Relaxed structures: P-3m1 ZrS2(0001) on I4/mmm BaO2(001)

6 cells of ZrS2(0001) on 5 of BaO2(001), with [11-20] along [100]; the film is strained by +3.1% and −0.8% in the plane and −0.4% along its normal. The learned potential PET-MAD placed the film on the substrate, for up to three pairs of terminations. DFT then relaxed up to 6 Å on each side of the interface, with the rest of the substrate held and the rest of the film rigid, and the same atoms of each slab alone.

The interface (30 Ba, 60 O, 48 S and 24 Zr atoms), relaxed in r2SCAN+rVV10:
162
Lattice="3.7904 0 0 0 18.9518 0 0 0 56" pbc="T T F"
O 3.787 3.781 7.303
O 3.787 7.572 7.303
O 3.787 11.362 7.303
O 3.787 15.152 7.303
O 3.787 18.943 7.303
Ba 1.89 1.881 8.062
Ba 1.89 5.672 8.062
Ba 1.89 9.462 8.062
Ba 1.89 13.252 8.062
Ba 1.89 17.043 8.062
O 3.784 3.783 8.797
O 3.784 7.573 8.797
O 3.784 11.364 8.797
O 3.784 15.154 8.797
O 3.784 18.944 8.797
O 1.892 1.896 10.7
O 1.892 5.687 10.7
O 1.892 9.477 10.7
O 1.892 13.268 10.7
O 1.892 17.058 10.7
Ba 3.787 3.784 11.442
Ba 3.787 7.574 11.442
Ba 3.787 11.365 11.442
Ba 3.787 15.155 11.442
Ba 3.787 18.945 11.442
O 1.895 1.895 12.179
O 1.895 5.686 12.179
O 1.895 9.476 12.179
O 1.895 13.266 12.179
O 1.895 17.057 12.179
O 0 0 14.096
O 0 3.79 14.096
O 0 7.581 14.096
O 0 11.371 14.096
O 0 15.161 14.096
Ba 1.895 1.895 14.841
Ba 1.895 5.686 14.841
Ba 1.895 9.476 14.841
Ba 1.895 13.266 14.841
Ba 1.895 17.057 14.841
O 0 0 15.586
O 0 3.79 15.586
O 0 7.581 15.586
O 0 11.371 15.586
O 0 15.161 15.586
O 1.895 1.895 17.502
O 1.895 5.686 17.502
O 1.895 9.476 17.502
O 1.895 13.266 17.502
O 1.895 17.057 17.502
Ba 0 0 18.247
Ba 0 3.79 18.247
Ba 0 7.581 18.247
Ba 0 11.371 18.247
Ba 0 15.161 18.247
O 1.895 1.895 18.992
O 1.895 5.686 18.992
O 1.895 9.476 18.992
O 1.895 13.266 18.992
O 1.895 17.057 18.992
O 0 0 20.909
O 0 3.79 20.909
O 0 7.581 20.909
O 0 11.371 20.909
O 0 15.161 20.909
Ba 1.896 1.894 21.656
Ba 1.895 5.685 21.654
Ba 1.896 9.476 21.653
Ba 1.895 13.267 21.654
Ba 1.896 17.057 21.657
O 0.001 0 22.389
O 3.79 3.791 22.388
O 0.002 7.581 22.387
O 3.79 11.371 22.388
O 0 15.161 22.389
O 1.879 1.9 24.298
O 1.903 5.69 24.297
O 1.902 9.474 24.296
O 1.878 13.265 24.298
O 1.919 17.059 24.299
Ba 0.004 7.581 25.05
Ba 0.006 0.005 25.066
Ba 3.787 3.796 25.057
Ba 3.786 11.367 25.052
Ba 0.003 15.161 25.064
O 1.896 1.901 25.78
O 1.889 5.689 25.777
O 1.9 9.476 25.776
O 1.885 13.262 25.78
O 1.911 17.057 25.783
S 0.947 4.332 28.427
S 2.845 7.518 28.396
S 0.947 10.71 28.41
S 2.851 1.171 28.483
S 2.854 13.876 28.466
S 0.936 16.999 28.508
Zr 0.944 6.482 29.827
Zr 2.849 9.659 29.825
Zr 0.948 0.162 29.933
Zr 2.847 3.313 29.873
Zr 0.952 12.823 29.875
Zr 2.84 15.971 29.936
S 0.951 8.614 31.237
S 0.951 2.313 31.313
S 2.843 5.467 31.256
S 2.847 11.759 31.276
S 0.946 14.913 31.34
S 2.844 18.091 31.359
S 2.843 1.282 34.282
S 0.948 4.441 34.282
S 2.843 7.599 34.282
S 0.948 10.758 34.282
S 2.843 13.917 34.282
S 0.948 17.075 34.282
Zr 0.95 0.246 35.706
Zr 2.845 3.405 35.706
Zr 0.95 6.564 35.706
Zr 2.845 9.722 35.706
Zr 0.95 12.881 35.706
Zr 2.845 16.039 35.706
S 0.947 2.365 37.128
S 2.842 5.524 37.128
S 0.947 8.682 37.128
S 2.842 11.841 37.128
S 0.947 14.999 37.128
S 2.842 18.158 37.128
S 2.843 1.282 40.116
S 0.948 4.441 40.116
S 2.843 7.599 40.116
S 0.948 10.758 40.116
S 2.843 13.917 40.116
S 0.948 17.075 40.116
Zr 0.95 0.246 41.539
Zr 2.845 3.405 41.539
Zr 0.95 6.564 41.539
Zr 2.845 9.722 41.539
Zr 0.95 12.881 41.539
Zr 2.845 16.039 41.539
S 0.947 2.365 42.962
S 2.842 5.524 42.962
S 0.947 8.682 42.962
S 2.842 11.841 42.962
S 0.947 14.999 42.962
S 2.842 18.158 42.962
S 2.838 1.344 45.891
S 0.943 4.503 45.891
S 2.838 7.662 45.891
S 0.943 10.82 45.891
S 2.838 13.979 45.891
S 0.943 17.138 45.891
Zr 0.944 0.305 47.31
Zr 2.839 3.464 47.31
Zr 0.944 6.622 47.31
Zr 2.839 9.781 47.31
Zr 0.944 12.94 47.31
Zr 2.839 16.098 47.31
S 0.941 2.433 48.73
S 2.836 5.591 48.73
S 0.941 8.75 48.73
S 2.836 11.909 48.73
S 0.941 15.067 48.73
S 2.836 18.226 48.73

The strained slab of P-3m1 ZrS2(0001) alone (48 S and 24 Zr atoms), relaxed in r2SCAN+rVV10:
72
Lattice="3.7904 0 0 0 18.9518 0 0 0 33.6" pbc="T T F"
S 2.841 1.208 6.693
S 0.946 4.367 6.693
S 2.841 7.525 6.693
S 0.946 10.684 6.693
S 2.841 13.842 6.693
S 0.946 17.001 6.693
Zr 0.947 0.172 8.114
Zr 2.842 3.33 8.114
Zr 0.947 6.489 8.114
Zr 2.842 9.648 8.114
Zr 0.947 12.806 8.114
Zr 2.842 15.965 8.114
S 0.946 2.298 9.532
S 2.841 5.457 9.532
S 0.946 8.616 9.532
S 2.841 11.774 9.532
S 0.946 14.933 9.532
S 2.841 18.092 9.532
S 2.844 1.277 12.459
S 0.949 4.435 12.459
S 2.844 7.594 12.459
S 0.949 10.752 12.459
S 2.844 13.911 12.459
S 0.949 17.07 12.459
Zr 0.951 0.241 13.883
Zr 2.846 3.399 13.883
Zr 0.951 6.558 13.883
Zr 2.846 9.717 13.883
Zr 0.951 12.875 13.883
Zr 2.846 16.034 13.883
S 0.948 2.359 15.305
S 2.843 5.518 15.305
S 0.948 8.677 15.305
S 2.843 11.835 15.305
S 0.948 14.994 15.305
S 2.843 18.153 15.305
S 2.844 1.277 18.293
S 0.949 4.435 18.293
S 2.844 7.594 18.293
S 0.949 10.752 18.293
S 2.844 13.911 18.293
S 0.949 17.07 18.293
Zr 0.951 0.241 19.716
Zr 2.846 3.399 19.716
Zr 0.951 6.558 19.716
Zr 2.846 9.717 19.716
Zr 0.951 12.875 19.716
Zr 2.846 16.034 19.716
S 0.948 2.359 21.139
S 2.843 5.518 21.139
S 0.948 8.677 21.139
S 2.843 11.835 21.139
S 0.948 14.994 21.139
S 2.843 18.153 21.139
S 2.839 1.339 24.068
S 0.944 4.497 24.068
S 2.839 7.656 24.068
S 0.944 10.815 24.068
S 2.839 13.973 24.068
S 0.944 17.132 24.068
Zr 0.945 0.299 25.487
Zr 2.84 3.458 25.487
Zr 0.945 6.617 25.487
Zr 2.84 9.775 25.487
Zr 0.945 12.934 25.487
Zr 2.84 16.093 25.487
S 0.942 2.427 26.907
S 2.837 5.586 26.907
S 0.942 8.745 26.907
S 2.837 11.903 26.907
S 0.942 15.062 26.907
S 2.837 18.221 26.907
